Relaxed point defects in Zn2CuAlS4 (Pnma)

Each is one defect in a periodic cell, named by the atoms that it adds and removes. Nearby atoms may have rearranged, and its site needn't be the most stable one. Unless it was free, the lattice is the bulk crystal's, which may come from another functional.

P in place of one S atom (Al8Cu8PS31Zn16, charge +1), loosely relaxed in r2SCAN+rVV10:
64
Lattice="0 7.56 -6.2168 0 7.56 6.2168 12.9907 0 0" pbc="T T T"
Zn 8.669 7.558 -5.321
S 7.61 5.701 -4.453
S 10.852 7.584 -4.522
P 4.52 7.94 -4.001
Cu 5.3 5.847 -3.874
Zn 2.218 7.658 -3.859
Cu 7.501 9.409 -2.321
Zn 10.88 3.743 -2.226
Al 7.687 5.668 -2.191
Zn 10.825 7.575 -2.195
Zn 10.848 11.31 -2.181
S 5.205 9.088 -2.126
S 2.058 3.791 -1.721
S 2.131 11.331 -1.673
S 5.362 1.829 -1.487
S 8.664 3.773 -1.475
S 5.519 5.582 -1.546
S 2.114 7.498 -1.517
S 5.53 13.02 -1.547
S 11.88 5.666 -1.432
S 8.608 7.575 -1.432
S 8.612 11.26 -1.447
S 11.932 13.221 -1.425
S 11.872 1.879 -1.313
S 11.868 9.436 -1.329
Zn 4.32 11.063 -1.02
Zn 4.165 3.887 -0.912
Al 1.064 5.646 -0.88
Al 1.139 13.209 -0.894
Cu 1.182 1.885 -0.841
Zn 4.343 7.43 -0.765
Cu 1.161 9.444 -0.845
Zn 8.739 3.869 0.843
Cu 11.805 5.703 0.887
Zn 8.656 7.553 0.902
Al 11.836 9.477 0.931
Zn 8.662 11.41 0.888
Cu 11.889 13.267 0.904
Al 11.842 1.904 0.956
Al 5.516 2.043 1.003
S 4.348 3.929 1.398
S 1.107 5.652 1.384
S 4.406 11.387 1.429
S 1.214 13.335 1.362
S 1.05 1.889 1.468
S 1.039 9.506 1.478
S 7.669 1.98 1.594
S 4.356 7.681 1.582
S 10.88 3.794 1.707
S 10.845 7.605 1.694
S 7.577 9.484 1.659
S 10.864 11.365 1.668
S 7.629 5.687 1.765
Zn 2.14 3.763 2.207
Zn 2.036 7.579 2.178
Al 5.429 9.564 2.214
Zn 2.159 11.406 2.159
Cu 5.351 5.777 2.342
Al 7.713 5.613 4.019
Zn 10.861 7.569 4.024
Cu 7.589 9.433 3.956
S 2.096 7.541 4.531
Zn 4.327 7.327 4.627
S 8.63 7.521 4.776

P in place of one S atom (Al8Cu8PS31Zn16, charge +3), loosely relaxed in r2SCAN+rVV10:
64
Lattice="0 7.56 -6.2168 0 7.56 6.2168 12.9907 0 0" pbc="T T T"
Zn 8.691 7.585 -5.345
S 7.584 5.736 -4.462
S 10.859 7.581 -4.514
Cu 5.288 5.83 -3.936
P 4.56 7.988 -3.949
Zn 2.193 7.57 -3.845
Cu 7.498 9.434 -2.301
Zn 10.862 3.753 -2.213
Al 7.671 5.68 -2.185
Zn 10.819 7.597 -2.186
S 5.204 9.064 -2.152
Zn 10.875 11.304 -2.182
S 2.021 3.778 -1.712
S 2.152 11.338 -1.683
S 5.449 5.603 -1.63
S 5.353 1.833 -1.481
S 8.641 3.782 -1.479
S 2.117 7.484 -1.518
S 5.556 13.04 -1.523
S 11.843 5.68 -1.403
S 8.583 7.6 -1.431
S 8.63 11.267 -1.45
S 11.922 13.222 -1.417
S 11.879 1.887 -1.318
S 11.896 9.437 -1.335
Zn 4.322 11.146 -0.98
Zn 4.13 3.888 -0.924
Al 1.038 5.636 -0.873
Cu 1.198 9.438 -0.861
Al 1.13 13.206 -0.9
Cu 1.173 1.862 -0.809
Zn 4.326 7.438 -0.722
Zn 8.774 3.884 0.832
Al 5.565 2.063 0.943
Cu 11.786 5.703 0.909
Zn 8.652 7.559 0.907
Al 11.833 9.478 0.933
Zn 8.657 11.422 0.888
Cu 11.853 13.259 0.895
Al 11.885 1.876 0.952
S 4.363 3.918 1.38
S 1.094 5.645 1.394
S 1.054 9.486 1.443
S 4.386 11.369 1.442
S 1.191 13.303 1.367
S 1.119 1.852 1.477
S 7.689 1.999 1.604
S 4.358 7.66 1.602
S 10.916 3.769 1.705
S 10.842 7.607 1.696
S 7.583 9.494 1.661
S 10.853 11.361 1.678
S 7.633 5.685 1.751
Zn 2.16 3.768 2.195
Zn 2.028 7.567 2.19
Al 5.44 9.545 2.209
Zn 2.126 11.381 2.18
Cu 5.361 5.74 2.359
Al 7.737 5.626 4.003
Zn 10.873 7.576 4.027
Cu 7.584 9.435 3.954
S 2.089 7.536 4.534
Zn 4.317 7.324 4.61
S 8.638 7.542 4.764

P in place of one S atom (Al8Cu8PS31Zn16, charge +2, atomic moments summing to 0.8 μB), relaxed in r2SCAN+rVV10:
64
Lattice="0 7.56 -6.2168 0 7.56 6.2168 12.9907 0 0" pbc="T T T"
Zn 8.693 7.572 -5.336
S 7.586 5.732 -4.451
S 10.86 7.58 -4.51
Cu 5.276 5.842 -3.929
P 4.545 7.998 -3.944
Zn 2.194 7.606 -3.841
Cu 7.51 9.427 -2.299
Zn 10.872 3.75 -2.213
Al 7.677 5.678 -2.178
Zn 10.824 7.588 -2.186
Zn 10.865 11.305 -2.181
S 5.21 9.087 -2.124
S 2.037 3.785 -1.714
S 2.142 11.333 -1.678
S 5.461 5.606 -1.616
S 5.359 1.831 -1.472
S 8.647 3.782 -1.471
S 2.114 7.495 -1.513
S 5.547 13.042 -1.53
S 11.863 5.675 -1.416
S 8.595 7.586 -1.426
S 8.625 11.273 -1.434
S 11.929 13.218 -1.42
S 11.873 1.885 -1.304
S 11.877 9.437 -1.322
Zn 4.317 11.13 -0.996
Zn 4.143 3.887 -0.919
Al 1.05 5.642 -0.875
Cu 1.173 9.444 -0.851
Al 1.133 13.207 -0.899
Cu 1.173 1.876 -0.827
Zn 4.324 7.445 -0.728
Zn 8.767 3.879 0.844
Cu 11.802 5.707 0.901
Zn 8.66 7.557 0.909
Al 11.825 9.482 0.939
Zn 8.661 11.425 0.902
Cu 11.882 13.266 0.902
Al 11.87 1.887 0.964
Al 5.566 2.059 0.967
S 4.365 3.916 1.387
S 1.108 5.647 1.387
S 4.388 11.362 1.44
S 1.211 13.318 1.36
S 1.097 1.87 1.474
S 1.038 9.494 1.466
S 7.694 1.988 1.608
S 4.357 7.669 1.599
S 10.906 3.781 1.71
S 10.844 7.607 1.703
S 7.583 9.491 1.662
S 10.857 11.372 1.682
S 7.633 5.688 1.761
Zn 2.152 3.768 2.203
Zn 2.024 7.572 2.189
Al 5.443 9.546 2.218
Zn 2.125 11.39 2.174
Cu 5.357 5.758 2.35
Al 7.731 5.622 4.014
Zn 10.876 7.573 4.031
Cu 7.584 9.436 3.958
S 2.089 7.539 4.534
Zn 4.315 7.329 4.613
S 8.638 7.533 4.77
